Relaxed structures from a DFT study of HNMe2 adsorbed on hydroxylated α-Al2O3(0001), with 15.3 bridging OH per nm²

They can include metastable forms and reference structures, such as a clean host or a free molecule. Learned potentials proposed many of the starting structures, and made any amorphous part.

A slab (Al49C2H28NO84), relaxed in r2SCAN+rVV10 with the first 35 atoms held:
164
Lattice="12.5758 0 0 -6.2879 10.891 0 0 0 28" pbc="T T F"
Al 0.001 0 5
Al 8.085 1.556 5
Al 3.594 3.112 5
Al -0.897 4.668 5
Al 7.187 6.224 5
Al 2.696 7.78 5
Al -1.796 9.335 5
O 11.002 0.59 5.137
O 1.299 1.069 5.137
O 3.871 1.453 5.137
O 6.511 2.146 5.137
O 9.383 2.625 5.137
O -0.621 3.009 5.137
O 2.019 3.702 5.137
O 4.892 4.181 5.137
O 7.464 4.565 5.137
O -2.472 5.258 5.137
O 0.401 5.737 5.137
O 2.972 6.121 5.137
O 5.612 6.814 5.137
O -4.091 7.293 5.137
O -1.519 7.677 5.137
O 1.121 8.369 5.137
O 3.994 8.848 5.137
O 6.565 9.233 5.137
O -3.37 9.925 5.137
O -0.498 10.404 5.137
O 2.074 10.789 5.137
Al 5.391 1.038 6.002
Al 0.899 2.594 6.002
Al 8.984 4.149 6.002
Al 4.492 5.705 6.002
Al 0.001 7.261 6.002
Al -4.49 8.817 6.002
Al 3.594 10.373 6.002
Al 2.696 0.519 6.28
Al 10.78 2.075 6.281
Al 6.289 3.631 6.281
Al 1.797 5.187 6.281
Al -2.694 6.742 6.28
Al 5.39 8.298 6.282
Al 0.899 9.854 6.281
O 4.276 0.066 7.281
O 6.79 0.559 7.278
O 9.599 0.933 7.279
O -0.216 1.621 7.28
O 2.298 2.115 7.278
O 5.107 2.489 7.278
O 7.868 3.177 7.281
O 10.382 3.671 7.277
O 0.615 4.044 7.279
O 3.376 4.733 7.282
O 5.89 5.227 7.278
O 8.699 5.601 7.278
O -1.116 6.29 7.278
O 1.4 6.783 7.278
O 4.207 7.156 7.281
O 6.969 7.845 7.281
O -3.093 8.339 7.278
O -0.283 8.713 7.278
O 2.48 9.401 7.281
O 4.992 9.894 7.28
O -4.775 10.269 7.28
Al 3.595 3.11 8.148
Al 0.001 -0.001 8.152
Al 8.087 1.554 8.151
Al -0.897 4.668 8.152
Al 7.187 6.222 8.15
Al 2.695 7.778 8.155
Al -1.794 9.334 8.15
Al 5.39 1.037 8.61
Al 0.895 2.596 8.612
Al 8.982 4.15 8.61
Al 4.486 5.707 8.613
Al -0.002 7.261 8.611
Al -4.494 8.818 8.611
Al 3.592 10.372 8.613
O 8.361 0.12 9.465
O 11.187 0.478 9.47
O 1.114 0.968 9.468
O 3.871 1.676 9.463
O 6.696 2.033 9.467
O 9.196 2.52 9.466
O -0.625 3.23 9.46
O 2.204 3.587 9.473
O 4.709 4.075 9.463
O 7.463 4.789 9.462
O -2.29 5.145 9.466
O 0.21 5.63 9.456
O 2.967 6.341 9.47
O 5.795 6.701 9.47
O 8.297 7.189 9.466
O -1.522 7.902 9.462
O 1.306 8.258 9.466
O 3.807 8.743 9.47
O 6.565 9.458 9.466
O -3.187 9.815 9.468
O -0.684 10.3 9.466
Al 2.696 0.519 10.383
Al 10.78 2.076 10.387
Al 6.295 3.63 10.382
Al 1.784 5.18 10.396
Al -2.693 6.74 10.384
Al 5.391 8.299 10.388
Al 0.9 9.85 10.387
Al 12.555 0.025 10.724
Al 8.064 1.574 10.722
Al 3.581 3.13 10.714
Al -0.917 4.687 10.724
Al 7.165 6.245 10.722
Al 2.672 7.793 10.73
Al -1.82 9.354 10.721
O 6.941 0.442 11.612
H 4.832 0.595 11.641
O 9.605 1.099 11.57
O -0.419 1.548 11.629
O 2.466 2.004 11.629
H 0.321 2.18 11.639
O 5.121 2.652 11.563
O 7.665 3.097 11.627
O -2.047 3.556 11.61
H 8.421 3.709 11.648
O 0.614 4.227 11.573
O 3.193 4.656 11.621
O 6.043 5.109 11.611
H 3.937 5.284 11.631
O 8.705 5.767 11.566
O -1.326 6.213 11.621
O 1.527 6.67 11.586
H -0.568 6.822 11.64
O 4.217 7.321 11.572
O 6.765 7.766 11.63
O -2.946 8.224 11.609
O -0.28 8.883 11.57
O 2.272 9.317 11.633
O 5.145 9.781 11.614
O -4.766 10.443 11.57
O -2.216 10.879 11.628
H 7.521 8.377 11.651
H 3.026 9.931 11.653
H 7.345 0.153 12.434
H 2.909 1.675 12.416
H -1.643 3.282 12.437
H 6.452 4.819 12.431
H -2.544 7.933 12.431
H 5.548 9.491 12.436
H 9.771 1.371 12.472
H 5.305 2.903 12.467
H 0.764 4.506 12.495
H 8.879 6.023 12.471
H 1.752 6.396 12.478
H 4.382 7.582 12.477
H -0.119 9.151 12.474
H -4.602 10.709 12.474
H 2.473 4.326 13.443
H 0.975 2.58 13.956
N 1.743 4.514 14.132
H 2.64 6.347 14.598
C 1.282 3.276 14.739
C 2.218 5.477 15.108
H 2.046 2.79 15.367
H 0.415 3.48 15.375
H 1.386 5.822 15.727
H 2.991 5.071 15.781

A slab (Al49C2H28NO84), relaxed in r2SCAN+rVV10 with the first 35 atoms held:
164
Lattice="12.5758 0 0 -6.2879 10.891 0 0 0 28" pbc="T T F"
Al 0.001 0 5
Al 8.085 1.556 5
Al 3.594 3.112 5
Al -0.897 4.668 5
Al 7.187 6.224 5
Al 2.696 7.78 5
Al -1.796 9.335 5
O 11.002 0.59 5.137
O 1.299 1.069 5.137
O 3.871 1.453 5.137
O 6.511 2.146 5.137
O 9.383 2.625 5.137
O -0.621 3.009 5.137
O 2.019 3.702 5.137
O 4.892 4.181 5.137
O 7.464 4.565 5.137
O -2.472 5.258 5.137
O 0.401 5.737 5.137
O 2.972 6.121 5.137
O 5.612 6.814 5.137
O -4.091 7.293 5.137
O -1.519 7.677 5.137
O 1.121 8.369 5.137
O 3.994 8.848 5.137
O 6.565 9.233 5.137
O -3.37 9.925 5.137
O -0.498 10.404 5.137
O 2.074 10.789 5.137
Al 5.391 1.038 6.002
Al 0.899 2.594 6.002
Al 8.984 4.149 6.002
Al 4.492 5.705 6.002
Al 0.001 7.261 6.002
Al -4.49 8.817 6.002
Al 3.594 10.373 6.002
Al 2.696 0.519 6.28
Al 10.78 2.075 6.281
Al 6.289 3.631 6.281
Al 1.797 5.187 6.281
Al -2.694 6.742 6.28
Al 5.39 8.298 6.281
Al 0.899 9.854 6.281
O 4.276 0.065 7.28
O 6.789 0.559 7.278
O 9.598 0.933 7.28
O -0.216 1.621 7.281
O 2.298 2.114 7.277
O 5.107 2.489 7.278
O 7.869 3.177 7.281
O 10.382 3.671 7.279
O 0.615 4.043 7.278
O 3.377 4.733 7.28
O 5.891 5.227 7.278
O 8.699 5.601 7.279
O -1.116 6.29 7.278
O 1.399 6.783 7.277
O 4.208 7.157 7.28
O 6.97 7.845 7.281
O -3.093 8.339 7.278
O -0.283 8.713 7.278
O 2.479 9.401 7.281
O 4.992 9.894 7.279
O -4.775 10.268 7.279
Al 3.594 3.11 8.15
Al -1.794 9.334 8.149
Al 8.087 1.554 8.15
Al -0.896 4.668 8.152
Al 7.187 6.222 8.151
Al 2.696 7.778 8.154
Al -6.287 10.89 8.151
Al 5.389 1.038 8.61
Al 0.895 2.595 8.611
Al 8.982 4.15 8.611
Al 4.487 5.707 8.612
Al -0.002 7.261 8.61
Al -4.494 8.817 8.611
Al 3.591 10.372 8.613
O 8.361 0.12 9.466
O 11.186 0.478 9.471
O 1.112 0.965 9.466
O 3.871 1.677 9.462
O 6.695 2.033 9.469
O 9.197 2.521 9.467
O -0.622 3.23 9.465
O 2.203 3.587 9.468
O 4.707 4.076 9.464
O 7.462 4.789 9.464
O -2.289 5.144 9.47
O 0.209 5.629 9.453
O 2.968 6.343 9.464
O 5.795 6.701 9.47
O 8.298 7.188 9.466
O -1.52 7.901 9.463
O 1.305 8.26 9.465
O 3.806 8.744 9.47
O 6.564 9.456 9.465
O -3.187 9.814 9.467
O -0.684 10.301 9.466
Al 2.696 0.519 10.38
Al 10.781 2.076 10.387
Al 6.29 3.629 10.383
Al 1.789 5.181 10.389
Al -2.692 6.739 10.384
Al 5.389 8.298 10.387
Al 0.9 9.85 10.385
Al 12.555 0.023 10.724
Al 8.064 1.575 10.721
Al 3.572 3.135 10.719
Al -0.913 4.687 10.726
Al 7.164 6.245 10.722
Al 2.669 7.789 10.73
Al -1.82 9.356 10.719
O 6.943 0.442 11.614
H 4.824 0.601 11.645
O 9.605 1.1 11.57
O -0.419 1.546 11.633
O 2.454 1.996 11.612
O 5.114 2.654 11.567
O 7.663 3.097 11.63
O -2.042 3.555 11.614
H 8.418 3.71 11.649
O 0.619 4.23 11.584
O 3.176 4.656 11.62
O 6.045 5.109 11.615
H 3.917 5.284 11.634
O 8.705 5.767 11.569
O -1.321 6.214 11.626
O 1.52 6.669 11.573
H -0.561 6.821 11.636
O 4.216 7.321 11.571
O 6.765 7.766 11.63
O -2.943 8.223 11.611
H 7.519 8.38 11.648
O -0.281 8.885 11.574
O 2.272 9.315 11.635
O 5.144 9.779 11.615
O -4.767 10.436 11.568
O -2.218 10.878 11.629
H 0.329 2.169 11.654
H 3.028 9.927 11.652
H 7.357 0.151 12.43
H 2.874 1.683 12.416
H -1.623 3.266 12.428
H 6.462 4.813 12.428
H -2.53 7.929 12.426
H 5.554 9.486 12.433
H 9.768 1.377 12.471
H 5.289 2.922 12.468
H 0.797 4.587 12.469
H 8.87 6.041 12.471
H 1.727 6.352 12.457
H 4.37 7.593 12.474
H -0.129 9.181 12.47
H -4.6 10.704 12.471
H 2.623 3.512 13.943
H 3.371 5.846 14.082
H 0.945 3.113 14.295
N 1.42 5.159 14.304
H 2.197 7.098 14.526
C 1.771 3.768 14.575
C 2.496 6.062 14.7
H 0.573 5.403 14.803
H 2.035 3.588 15.628
H 2.786 5.953 15.756

A slab (Al49C2H28NO84), relaxed in r2SCAN+rVV10 with the first 35 atoms held:
164
Lattice="12.5758 0 0 -6.2879 10.891 0 0 0 28" pbc="T T F"
Al 0.001 0 5
Al 8.085 1.556 5
Al 3.594 3.112 5
Al -0.897 4.668 5
Al 7.187 6.224 5
Al 2.696 7.78 5
Al -1.796 9.335 5
O 11.002 0.59 5.137
O 1.299 1.069 5.137
O 3.871 1.453 5.137
O 6.511 2.146 5.137
O 9.383 2.625 5.137
O -0.621 3.009 5.137
O 2.019 3.702 5.137
O 4.892 4.181 5.137
O 7.464 4.565 5.137
O -2.472 5.258 5.137
O 0.401 5.737 5.137
O 2.972 6.121 5.137
O 5.612 6.814 5.137
O -4.091 7.293 5.137
O -1.519 7.677 5.137
O 1.121 8.369 5.137
O 3.994 8.848 5.137
O 6.565 9.233 5.137
O -3.37 9.925 5.137
O -0.498 10.404 5.137
O 2.074 10.789 5.137
Al 5.391 1.038 6.002
Al 0.899 2.594 6.002
Al 8.984 4.149 6.002
Al 4.492 5.705 6.002
Al 0.001 7.261 6.002
Al -4.49 8.817 6.002
Al 3.594 10.373 6.002
Al 2.695 0.519 6.282
Al 10.78 2.074 6.281
Al 6.289 3.631 6.28
Al 1.797 5.187 6.281
Al -2.694 6.743 6.281
Al 5.39 8.299 6.281
Al 0.899 9.854 6.28
O 4.274 0.066 7.281
O 6.788 0.56 7.278
O 9.598 0.933 7.278
O -0.215 1.621 7.282
O 2.297 2.115 7.279
O 5.106 2.49 7.28
O 7.869 3.177 7.281
O 10.383 3.671 7.278
O 0.616 4.044 7.279
O 3.377 4.732 7.28
O 5.891 5.227 7.278
O 8.7 5.6 7.279
O -1.115 6.289 7.28
O 1.398 6.783 7.277
O 4.209 7.155 7.279
O 6.969 7.845 7.282
O -3.093 8.339 7.278
O -0.284 8.713 7.278
O 2.478 9.401 7.278
O 4.993 9.895 7.278
O -4.776 10.268 7.281
Al 7.188 6.222 8.148
Al 8.086 1.554 8.15
Al 3.594 3.111 8.151
Al -0.896 4.666 8.15
Al 2.696 7.779 8.152
Al -1.796 9.334 8.15
Al -6.288 10.889 8.155
Al 5.387 1.039 8.611
Al 0.897 2.592 8.613
Al 8.983 4.149 8.61
Al 4.488 5.708 8.612
Al -0.001 7.262 8.61
Al -4.497 8.819 8.613
Al 3.591 10.372 8.611
O 8.359 0.122 9.462
O 11.186 0.478 9.467
O 1.112 0.963 9.47
O 3.87 1.679 9.465
O 6.694 2.035 9.468
O 9.197 2.521 9.466
O -0.622 3.231 9.465
O 2.204 3.589 9.469
O 4.707 4.079 9.468
O 7.464 4.788 9.463
O -2.287 5.144 9.467
O 0.213 5.631 9.465
O 2.966 6.341 9.459
O 5.798 6.698 9.473
O 8.302 7.187 9.464
O -1.52 7.901 9.462
O 1.303 8.257 9.466
O 3.803 8.742 9.457
O 6.561 9.452 9.47
O -3.188 9.813 9.47
O -0.685 10.3 9.466
Al 2.696 0.519 10.388
Al 10.781 2.07 10.387
Al 6.29 3.631 10.382
Al 1.796 5.187 10.385
Al -2.688 6.742 10.382
Al 5.377 8.291 10.397
Al 0.9 9.851 10.384
Al 12.553 0.013 10.73
Al 8.061 1.575 10.721
Al 3.572 3.136 10.723
Al -0.919 4.686 10.721
Al 7.174 6.242 10.714
Al 2.675 7.799 10.724
Al -1.818 9.357 10.722
O 6.935 0.445 11.609
O 9.601 1.103 11.569
O -0.423 1.537 11.633
O 2.451 2.002 11.614
O 5.115 2.663 11.57
O 7.665 3.1 11.627
O -2.042 3.553 11.612
H 8.426 3.706 11.641
O 0.622 4.21 11.569
O 3.174 4.661 11.627
O 6.061 5.115 11.631
H 3.912 5.294 11.631
O 8.714 5.764 11.563
O -1.318 6.209 11.627
O 1.545 6.667 11.609
H -0.562 6.82 11.648
O 4.207 7.336 11.567
O 6.783 7.766 11.625
O -2.94 8.221 11.612
H 7.528 8.393 11.636
O -0.278 8.879 11.566
O 2.266 9.324 11.622
O 5.122 9.781 11.59
H 3.026 9.931 11.642
O -4.766 10.433 11.572
O -2.218 10.878 11.63
H 4.826 0.598 11.65
H 0.331 2.151 11.653
H 7.337 0.153 12.431
H 2.853 1.711 12.436
H -1.639 3.264 12.434
H 6.508 4.78 12.413
H 1.948 6.394 12.437
H -2.531 7.931 12.431
H 9.764 1.367 12.474
H 5.279 2.929 12.474
H 0.787 4.482 12.471
H 8.898 6.016 12.467
H 4.361 7.585 12.498
H -0.104 9.135 12.471
H 5.368 9.501 12.474
H -4.602 10.695 12.477
H 6.039 7.322 13.448
H 4.511 5.582 13.909
N 5.302 7.501 14.13
H 6.213 9.315 14.642
C 4.819 6.258 14.709
C 5.773 8.443 15.131
H 5.57 5.749 15.335
H 3.949 6.461 15.339
H 4.934 8.787 15.741
H 6.528 8.016 15.809

A slab (Al49C2H28NO84), relaxed in r2SCAN+rVV10 with the first 35 atoms held:
164
Lattice="12.5758 0 0 -6.2879 10.891 0 0 0 28" pbc="T T F"
Al 0.001 0 5
Al 8.085 1.556 5
Al 3.594 3.112 5
Al -0.897 4.668 5
Al 7.187 6.224 5
Al 2.696 7.78 5
Al -1.796 9.335 5
O 11.002 0.59 5.137
O 1.299 1.069 5.137
O 3.871 1.453 5.137
O 6.511 2.146 5.137
O 9.383 2.625 5.137
O -0.621 3.009 5.137
O 2.019 3.702 5.137
O 4.892 4.181 5.137
O 7.464 4.565 5.137
O -2.472 5.258 5.137
O 0.401 5.737 5.137
O 2.972 6.121 5.137
O 5.612 6.814 5.137
O -4.091 7.293 5.137
O -1.519 7.677 5.137
O 1.121 8.369 5.137
O 3.994 8.848 5.137
O 6.565 9.233 5.137
O -3.37 9.925 5.137
O -0.498 10.404 5.137
O 2.074 10.789 5.137
Al 5.391 1.038 6.002
Al 0.899 2.594 6.002
Al 8.984 4.149 6.002
Al 4.492 5.705 6.002
Al 0.001 7.261 6.002
Al -4.49 8.817 6.002
Al 3.594 10.373 6.002
Al 2.696 0.519 6.281
Al 10.78 2.075 6.28
Al 6.288 3.631 6.281
Al 1.798 5.187 6.281
Al -2.694 6.743 6.281
Al 5.391 8.298 6.281
Al 0.899 9.854 6.281
O 4.276 0.065 7.28
O 6.789 0.559 7.278
O 9.598 0.933 7.28
O -0.218 1.622 7.279
O 2.297 2.116 7.278
O 5.106 2.489 7.279
O 7.869 3.177 7.281
O 10.382 3.671 7.279
O 0.615 4.045 7.279
O 3.377 4.732 7.282
O 5.89 5.227 7.279
O 8.7 5.6 7.279
O -1.114 6.288 7.28
O 1.399 6.782 7.279
O 4.208 7.156 7.28
O 6.97 7.844 7.28
O -3.092 8.338 7.277
O -0.283 8.712 7.279
O 2.479 9.401 7.281
O 4.992 9.895 7.278
O -4.775 10.268 7.277
Al 0.003 0 8.148
Al 8.085 1.555 8.15
Al -0.897 4.667 8.15
Al 3.595 3.109 8.155
Al 7.188 6.222 8.152
Al 2.696 7.778 8.151
Al -1.795 9.334 8.151
Al 5.385 1.038 8.613
Al 0.897 2.594 8.61
Al 8.979 4.151 8.611
Al 4.489 5.704 8.612
Al -0.002 7.262 8.612
Al -4.492 8.817 8.611
Al 3.591 10.374 8.611
O 8.361 0.121 9.465
O 11.185 0.477 9.473
O 1.109 0.963 9.458
O 3.866 1.676 9.463
O 6.694 2.034 9.468
O 9.197 2.521 9.466
O -0.621 3.231 9.467
O 2.201 3.59 9.471
O 4.704 4.076 9.469
O 7.462 4.789 9.465
O -2.288 5.146 9.468
O 0.215 5.632 9.467
O 2.971 6.344 9.465
O 5.795 6.702 9.47
O 8.298 7.187 9.466
O -1.52 7.899 9.463
O 1.305 8.257 9.469
O 3.807 8.745 9.466
O 6.561 9.453 9.458
O -3.186 9.812 9.465
O -0.682 10.299 9.464
Al 2.691 0.51 10.397
Al 10.778 2.073 10.384
Al 6.288 3.631 10.388
Al 1.8 5.183 10.387
Al -2.694 6.743 10.388
Al 5.39 8.298 10.383
Al 0.899 9.853 10.387
Al 12.567 0.013 10.715
Al 8.061 1.576 10.72
Al 3.571 3.123 10.729
Al -0.921 4.69 10.718
Al 7.164 6.247 10.724
Al 2.673 7.8 10.722
Al -1.819 9.358 10.722
O 6.941 0.443 11.611
H 4.821 0.607 11.645
O 9.604 1.104 11.574
O -0.412 1.548 11.629
O 2.436 1.999 11.598
H 0.342 2.165 11.611
O 5.116 2.654 11.566
O 7.663 3.098 11.629
O -2.044 3.555 11.609
H 8.414 3.716 11.647
O 0.616 4.217 11.581
O 3.171 4.649 11.633
O 6.04 5.114 11.611
O 8.705 5.767 11.569
O -1.321 6.208 11.63
O 1.554 6.664 11.616
O 4.215 7.328 11.57
O 6.766 7.772 11.629
O -2.945 8.223 11.604
H 7.515 8.394 11.65
O -0.277 8.877 11.568
O 2.273 9.321 11.63
O 5.149 9.783 11.618
O -4.768 10.444 11.572
O -2.215 10.878 11.623
H 3.928 5.259 11.652
H -0.574 6.83 11.652
H 3.026 9.935 11.655
H 7.34 0.154 12.435
H 2.746 1.677 12.448
H -1.64 3.279 12.435
H 6.434 4.824 12.437
H 1.972 6.378 12.432
H -2.566 7.955 12.444
H 5.58 9.466 12.417
H 9.741 1.401 12.473
H 5.282 2.891 12.477
H 0.754 4.547 12.469
H 8.874 6.031 12.473
H 4.377 7.599 12.472
H -0.115 9.144 12.472
H -4.648 10.769 12.482
H 0.266 0.979 13.532
N 1.046 0.74 14.144
H 1.667 2.734 14.128
H 6.644 9.681 14.472
C 1.478 1.937 14.849
C -5.615 10.555 15.046
H 2.408 1.732 15.385
H 0.742 2.298 15.585
H -4.745 10.26 15.638
H 6.155 10.826 15.746
